Relaxed structures: I-4 ZnGa2Se4(100) on I-42d CuInSe2(103)

2 cells of ZnGa2Se4(100) on 2 of CuInSe2(103), with [010] along [010]; the film is strained by +4.6% and −4.0% in the plane and +0.6% along its normal. The learned potential PET-MAD placed the film on the substrate, for up to three pairs of terminations. DFT then relaxed up to 6 Å on each side of the interface, with the rest of the substrate held and the rest of the film rigid, and the same atoms of each slab alone.

The interface (28 Cu, 28 Ga, 28 In, 112 Se and 14 Zn atoms), relaxed in r2SCAN+rVV10:
210
Lattice="5.7861 0 0 0 20.8847 0 0 0 56" pbc="T T F"
Se 4.511 4.413 6.787
Se 1.618 14.855 6.787
Se 4.524 0.731 7.583
Se 1.631 11.174 7.583
Cu 2.993 5.796 7.652
Cu 0.1 16.239 7.652
Cu 3.322 2.751 7.998
Cu 0.429 13.194 7.998
In 0.45 9.316 8.727
In 3.343 19.758 8.727
Se 1.503 6.925 8.904
Se 4.396 17.367 8.904
In 5.68 4.821 9.025
In 2.787 15.263 9.025
Se 1.427 2.701 9.43
Se 4.32 13.143 9.43
Cu 5.545 0.83 9.736
Cu 2.652 11.273 9.736
Se 4.167 9.345 10.295
Se 1.274 19.787 10.295
Cu 2.996 7.281 10.787
Cu 0.103 17.723 10.787
Se 4.365 5.368 11.239
Se 1.472 15.81 11.239
In 2.863 3.25 11.523
In 5.756 13.693 11.523
Se 4.518 1.246 11.909
Se 1.625 11.688 11.909
In 0 9.687 12.345
In 2.893 20.129 12.345
Se 1.446 7.532 12.65
Se 4.34 17.974 12.65
Cu 0 5.668 13.149
Cu 2.893 16.11 13.149
Se 1.272 3.658 13.552
Se 4.165 14.1 13.552
Cu 0 1.649 13.954
Cu 2.893 12.091 13.954
Se 4.34 10.227 14.453
Se 1.446 20.669 14.453
In 2.893 8.072 14.758
In 0 18.514 14.758
Se 4.514 6.063 15.16
Se 1.621 16.505 15.16
In 2.893 4.053 15.562
In 0 14.495 15.562
Se 4.34 1.898 15.867
Se 1.446 12.341 15.867
Cu 2.893 0.034 16.367
Cu 0 10.477 16.367
Se 1.272 8.467 16.769
Se 4.165 18.909 16.769
Cu 0 6.458 17.171
Cu 2.893 16.9 17.171
Se 1.446 4.593 17.671
Se 4.34 15.036 17.671
In 0 2.439 17.976
In 2.893 12.881 17.976
Se 1.621 0.429 18.378
Se 4.514 10.872 18.378
In 2.893 8.862 18.78
In 0 19.305 18.78
Se 4.34 6.707 19.085
Se 1.446 17.15 19.085
Cu 2.893 4.843 19.584
Cu 0 15.286 19.584
Se 4.165 2.834 19.986
Se 1.272 13.276 19.986
Cu 2.893 0.824 20.389
Cu 0 11.267 20.389
Se 1.446 9.402 20.888
Se 4.34 19.845 20.888
In 0 7.248 21.193
In 2.893 17.69 21.193
Se 1.621 5.238 21.595
Se 4.514 15.681 21.595
In 0 3.229 21.997
In 2.893 13.671 21.997
Se 1.446 1.074 22.302
Se 4.34 11.517 22.302
Cu 2.893 9.652 22.802
Cu 0 20.095 22.802
Se 4.165 7.643 23.204
Se 1.272 18.085 23.204
Cu 2.886 5.616 23.64
Cu 5.78 16.063 23.642
Se 4.394 3.778 24.148
Se 1.492 14.233 24.199
In 2.862 1.682 24.426
In 0.021 12.091 24.369
Se 4.42 20.503 24.666
Se 1.683 10.14 24.874
In 0.148 8.037 25.103
In 2.866 18.463 25.185
Se 4.232 16.274 25.54
Se 1.432 5.793 25.579
Cu 5.71 3.941 26.184
Se 4.239 12.608 26.42
Cu 2.659 14.615 26.371
Cu 0.082 0.113 26.464
Se 1.432 2.064 26.559
Cu 3.014 10.561 26.865
Se 4.354 8.544 27.027
Se 1.304 19.042 27.099
In 3.208 6.287 27.434
In 5.467 17.09 27.672
Se 4.377 0.118 28.306
Se 4.635 4.32 28.302
In 0.173 12.536 28.376
Se 1.198 15.066 28.409
In 2.975 2.331 28.778
Se 2.573 11.769 29.083
Se 3.464 17.705 29.411
Se 2.266 7.517 29.608
Se 5.578 9.945 29.637
Se 0.263 20.319 29.871
Zn 1.908 16.191 30.589
Ga 4.05 8.581 30.842
Ga 1.752 1.176 30.867
Ga 1.434 10.954 31.054
Ga 4.514 18.962 31.13
Zn 1.56 6.163 31.385
Se 5.768 2.215 32.239
Se 0.055 12.597 32.189
Se 3.111 14.841 32.229
Se 2.95 4.471 32.292
Se 0.297 17.516 32.277
Se 2.868 20.305 32.316
Se 5.539 7.311 32.364
Se 2.797 9.722 32.563
Ga 4.498 16.293 33.631
Zn 4.405 0.73 33.686
Zn 4.408 11.224 33.673
Ga 1.521 13.766 33.69
Ga 1.417 3.31 33.768
Ga 4.311 5.846 33.78
Se 2.992 17.716 34.941
Se 2.871 7.305 35.028
Se 0.107 9.752 35.02
Se 0.126 20.18 35.015
Se 0.01 14.932 35.15
Se 2.949 2.108 35.177
Se 5.722 4.523 35.213
Se 2.969 12.549 35.182
Ga 1.499 0.68 36.462
Zn 1.498 5.928 36.464
Ga 4.393 8.528 36.462
Ga 1.499 11.122 36.462
Zn 1.498 16.37 36.464
Ga 4.393 18.971 36.462
Se 0.03 2.082 37.776
Se 3.013 4.521 37.808
Se 0.03 12.525 37.776
Se 3.013 14.963 37.808
Se 0.075 7.305 37.936
Se 2.878 9.744 37.9
Se 0.075 17.747 37.936
Se 2.878 20.186 37.9
Zn 4.391 0.707 39.247
Ga 1.5 3.307 39.245
Ga 4.392 5.901 39.245
Zn 4.391 11.149 39.247
Ga 1.5 13.75 39.245
Ga 4.392 16.343 39.245
Se 2.923 7.303 40.559
Se 0.12 9.742 40.591
Se 2.923 17.746 40.559
Se 0.12 20.184 40.591
Se 2.968 2.084 40.719
Se 5.771 4.523 40.683
Se 2.968 12.526 40.719
Se 5.771 14.965 40.683
Ga 1.499 0.68 42.028
Zn 1.498 5.928 42.03
Ga 4.393 8.528 42.029
Ga 1.499 11.122 42.028
Zn 1.498 16.37 42.03
Ga 4.393 18.971 42.029
Se 0.03 2.082 43.343
Se 0.03 12.525 43.343
Se 3.013 4.521 43.374
Se 3.013 14.963 43.374
Se 0.068 7.295 43.504
Se 2.883 9.75 43.471
Se 0.068 17.737 43.504
Se 2.883 20.192 43.471
Zn 4.396 0.747 44.805
Ga 1.486 3.321 44.803
Ga 4.371 5.889 44.827
Zn 4.396 11.189 44.805
Ga 1.486 13.764 44.803
Ga 4.371 16.331 44.827
Se 3.013 7.334 46.189
Se 5.777 9.727 46.209
Se 3.013 17.777 46.189
Se 5.777 20.169 46.209
Se 2.964 2.12 46.305
Se 5.768 4.506 46.261
Se 2.964 12.562 46.305
Se 5.768 14.948 46.261
Ga 1.839 0.251 47.274
Zn 1.154 6.36 47.347
Ga 1.839 10.694 47.274
Zn 1.154 16.802 47.347
Ga 4.425 8.45 47.901
Ga 4.425 18.892 47.901
Se 2.952 9.892 49.115
Se 2.952 20.334 49.115
Se 0.012 7.125 49.211
Se 0.012 17.568 49.211

The strained slab of I-4 ZnGa2Se4(100) alone (28 Ga, 56 Se and 14 Zn atoms), relaxed in r2SCAN+rVV10:
98
Lattice="5.7861 0 0 0 20.8847 0 0 0 33.6" pbc="T T F"
Se 2.99 7.125 6.844
Se 2.99 17.567 6.845
Se 0.043 9.89 6.95
Se 0.043 20.333 6.95
Ga 4.357 8.454 8.147
Ga 4.357 18.897 8.147
Zn 1.839 6.387 8.716
Zn 1.839 16.829 8.716
Ga 1.156 0.233 8.796
Ga 1.156 10.675 8.796
Se 0.039 2.118 9.746
Se 0.039 12.56 9.746
Se 3.017 4.513 9.784
Se 3.016 9.744 9.848
Se 3.017 14.955 9.784
Se 3.016 20.186 9.849
Se 5.763 7.345 9.876
Se 5.763 17.788 9.876
Ga 1.516 3.323 11.239
Ga 4.421 5.879 11.228
Ga 1.515 13.765 11.239
Ga 4.421 16.321 11.228
Zn 4.379 0.774 11.265
Zn 4.378 11.216 11.265
Se 2.936 7.294 12.534
Se 2.936 17.736 12.535
Se 0.118 9.755 12.565
Se 0.118 20.198 12.565
Se 2.964 2.118 12.733
Se 5.78 4.509 12.68
Se 2.964 12.56 12.733
Se 5.78 14.951 12.681
Ga 1.502 0.68 14.007
Zn 1.5 5.928 14.009
Ga 4.396 8.529 14.008
Ga 1.502 11.122 14.007
Zn 1.5 16.371 14.009
Ga 4.396 18.971 14.008
Se 0.033 2.082 15.322
Se 0.033 12.525 15.322
Se 3.016 4.521 15.353
Se 2.881 9.744 15.445
Se 3.016 14.963 15.353
Se 2.881 20.187 15.445
Se 0.078 7.306 15.482
Se 0.078 17.748 15.482
Zn 4.393 0.707 16.792
Ga 1.503 3.308 16.791
Ga 4.395 5.901 16.79
Zn 4.393 11.15 16.792
Ga 1.503 13.75 16.791
Ga 4.395 16.344 16.79
Se 2.926 7.304 18.105
Se 0.123 9.742 18.136
Se 2.926 17.746 18.105
Se 0.123 20.184 18.136
Se 5.774 4.523 18.228
Se 5.774 14.965 18.228
Se 2.971 2.084 18.265
Se 2.971 12.527 18.265
Ga 1.502 0.68 19.573
Zn 1.5 5.928 19.575
Ga 4.396 8.529 19.574
Ga 1.502 11.122 19.573
Zn 1.5 16.371 19.575
Ga 4.396 18.971 19.574
Se 0.033 2.082 20.888
Se 3.016 4.521 20.919
Se 0.033 12.525 20.888
Se 3.016 14.963 20.919
Se 0.07 7.295 21.049
Se 2.886 9.751 21.017
Se 0.07 17.738 21.049
Se 2.886 20.193 21.017
Ga 1.489 3.321 22.348
Ga 1.489 13.764 22.348
Zn 4.399 0.747 22.351
Ga 4.374 5.889 22.372
Zn 4.399 11.189 22.351
Ga 4.374 16.332 22.372
Se 3.016 7.335 23.734
Se 3.016 17.777 23.734
Se 2.967 2.12 23.85
Se 5.77 4.506 23.806
Se 5.779 9.727 23.754
Se 2.967 12.562 23.85
Se 5.77 14.949 23.806
Se 5.779 20.169 23.754
Ga 1.842 0.252 24.82
Ga 1.842 10.694 24.82
Zn 1.156 6.36 24.893
Zn 1.156 16.802 24.893
Ga 4.428 8.45 25.446
Ga 4.428 18.892 25.446
Se 2.954 9.892 26.66
Se 2.954 20.334 26.66
Se 0.014 7.126 26.757
Se 0.014 17.568 26.757

The interface (28 Cu, 28 Ga, 28 In, 112 Se and 14 Zn atoms), relaxed in r2SCAN+rVV10:
210
Lattice="5.7861 0 0 0 20.8847 0 0 0 56" pbc="T T F"
Se 1.65 6.345 6.827
Se 4.543 16.787 6.827
Se 1.608 2.144 7.65
Se 4.501 12.586 7.65
In 0.486 4.49 7.885
In 3.379 14.932 7.885
Se 4.296 8.426 8.553
Se 1.403 18.868 8.553
In 0.384 0.287 8.879
Cu 2.697 6.506 8.925
In 3.277 10.73 8.879
Cu 5.59 16.948 8.925
Se 4.181 4.542 9.443
Se 1.288 14.984 9.443
Cu 2.765 2.543 9.725
Cu 5.658 12.985 9.725
Se 4.184 0.664 10.434
Se 1.291 11.106 10.434
In 5.771 8.8 10.643
In 2.878 19.242 10.643
Se 1.637 6.852 11.09
Se 4.53 17.294 11.09
In 5.75 4.88 11.496
In 2.857 15.322 11.496
Se 1.446 2.746 11.77
Se 4.339 13.188 11.77
Cu 5.784 0.86 12.246
Cu 2.89 11.302 12.246
Se 4.165 9.291 12.689
Se 1.272 19.734 12.689
Cu 2.893 7.282 13.091
Cu 0 17.724 13.091
Se 4.34 5.418 13.591
Se 1.446 15.86 13.591
In 2.893 3.263 13.896
In 0 13.705 13.896
Se 4.514 1.254 14.298
Se 1.621 11.696 14.298
In 0 9.687 14.7
In 2.893 20.129 14.7
Se 1.446 7.532 15.005
Se 4.34 17.974 15.005
Cu 0 5.668 15.504
Cu 2.893 16.11 15.504
Se 1.272 3.658 15.906
Se 4.165 14.1 15.906
Cu 0 1.649 16.309
Cu 2.893 12.091 16.309
Se 4.34 10.227 16.808
Se 1.446 20.669 16.808
In 2.893 8.072 17.113
In 0 18.514 17.113
Se 4.514 6.063 17.515
Se 1.621 16.505 17.515
In 2.893 4.053 17.917
In 0 14.495 17.917
Se 4.34 1.898 18.222
Se 1.446 12.341 18.222
Cu 2.893 0.034 18.722
Cu 0 10.477 18.722
Se 1.272 8.467 19.124
Se 4.165 18.909 19.124
Cu 0 6.458 19.526
Cu 2.893 16.9 19.526
Se 1.446 4.593 20.025
Se 4.34 15.036 20.025
In 0 2.439 20.33
In 2.893 12.881 20.33
Se 1.621 0.429 20.733
Se 4.514 10.872 20.733
In 2.893 8.862 21.135
In 0 19.305 21.135
Se 4.34 6.707 21.44
Se 1.446 17.15 21.44
Cu 2.893 4.843 21.939
Cu 0 15.286 21.939
Se 4.165 2.834 22.341
Se 1.272 13.276 22.341
Cu 2.893 0.824 22.743
Cu 0 11.267 22.743
Se 1.446 9.402 23.243
Se 4.34 19.845 23.243
In 0 7.248 23.548
In 2.893 17.69 23.548
Se 1.612 5.233 24.002
Se 4.499 15.668 23.957
In 5.73 3.225 24.386
In 2.82 13.69 24.402
Se 1.484 1.154 24.63
Se 4.358 11.61 24.626
Cu 0.244 20.058 24.927
Cu 3.138 9.585 25.013
Se 1.219 18.003 25.581
Se 4.356 7.632 25.734
Cu 3.074 5.651 25.854
Cu 5.652 16.003 26.031
Se 4.226 3.656 26.484
Se 1.494 14.272 26.579
Se 1.457 10.11 26.674
Se 4.425 20.492 26.655
In 5.638 12.186 26.853
In 2.647 1.535 26.957
In 2.943 18.504 27.468
In 0.51 7.833 27.741
Cu 0.236 3.928 27.928
Se 4.285 16.271 27.981
Se 1.862 5.535 28.262
Cu 2.928 10.992 28.264
Cu 2.852 14.262 28.634
Cu 5.017 0.267 28.855
Se 0.928 1.849 28.982
Se 4.449 12.513 29.063
Se 0.099 17.322 29.494
Se 4.847 6.739 29.689
Se 2.209 9.261 29.735
Se 3.087 19.919 29.738
Ga 1.641 15.21 30.472
Ga 1.032 5.691 30.668
Zn 1.214 0.224 30.902
Ga 4.282 18.303 31.073
Ga 3.714 8.179 31.186
Zn 1.153 10.543 31.392
Se 5.547 3.993 31.986
Se 5.524 14.482 32.117
Se 2.602 17.031 32.134
Se 2.771 1.65 32.2
Se 2.64 12.174 32.281
Se 5.68 19.734 32.44
Se 2.358 6.674 32.456
Se 5.301 9.322 32.569
Ga 1.195 2.845 33.58
Zn 4.088 5.278 33.576
Zn 4.091 15.807 33.619
Ga 4.096 0.25 33.669
Ga 1.079 13.375 33.693
Ga 3.952 10.843 33.828
Se 2.6 19.713 34.932
Se 5.516 6.788 34.974
Se 2.527 9.276 34.976
Se 5.555 17.27 34.99
Se 5.475 1.662 35.06
Se 2.618 4.013 35.126
Se 5.42 12.143 35.198
Se 2.623 14.494 35.155
Zn 1.147 0.206 36.428
Ga 1.149 5.455 36.426
Ga 4.043 8.048 36.426
Zn 1.147 10.649 36.428
Ga 1.149 15.897 36.426
Ga 4.043 18.491 36.426
Se 5.466 4.052 37.74
Se 5.466 14.495 37.74
Se 2.663 1.614 37.772
Se 2.663 12.056 37.772
Se 2.528 6.833 37.864
Se 5.511 9.271 37.9
Se 2.528 17.275 37.864
Se 5.511 19.714 37.9
Ga 4.042 0.233 39.209
Ga 1.15 2.827 39.209
Zn 4.04 5.427 39.211
Ga 4.042 10.676 39.209
Ga 1.15 13.269 39.209
Zn 4.04 15.87 39.211
Se 2.573 9.273 40.523
Se 2.573 19.716 40.523
Se 5.421 1.612 40.647
Se 5.556 6.835 40.555
Se 5.421 12.054 40.647
Se 5.556 17.277 40.555
Se 2.618 4.05 40.683
Se 2.618 14.493 40.683
Zn 1.147 0.206 41.994
Ga 1.149 5.455 41.992
Ga 4.043 8.048 41.992
Zn 1.147 10.649 41.994
Ga 1.149 15.897 41.992
Ga 4.043 18.491 41.992
Se 2.663 1.614 43.338
Se 5.466 4.052 43.306
Se 2.663 12.056 43.338
Se 5.466 14.495 43.306
Se 2.533 6.827 43.435
Se 2.533 17.269 43.435
Se 5.503 9.282 43.468
Se 5.503 19.724 43.468
Ga 4.021 0.245 44.791
Ga 1.136 2.813 44.767
Zn 4.046 5.388 44.769
Ga 4.021 10.688 44.791
Ga 1.136 13.256 44.767
Zn 4.046 15.83 44.769
Se 5.417 1.628 46.224
Se 5.426 6.85 46.172
Se 2.663 9.242 46.153
Se 5.417 12.071 46.224
Se 5.426 17.292 46.172
Se 2.663 19.685 46.153
Se 2.614 4.015 46.268
Se 2.614 14.457 46.268
Ga 1.489 5.883 47.238
Ga 1.489 16.325 47.238
Zn 0.803 10.217 47.311
Zn 0.803 20.659 47.311
Ga 4.075 8.127 47.864
Ga 4.075 18.57 47.864
Se 2.601 6.685 49.079
Se 2.601 17.127 49.079
Se 5.447 9.451 49.175
Se 5.447 19.894 49.175
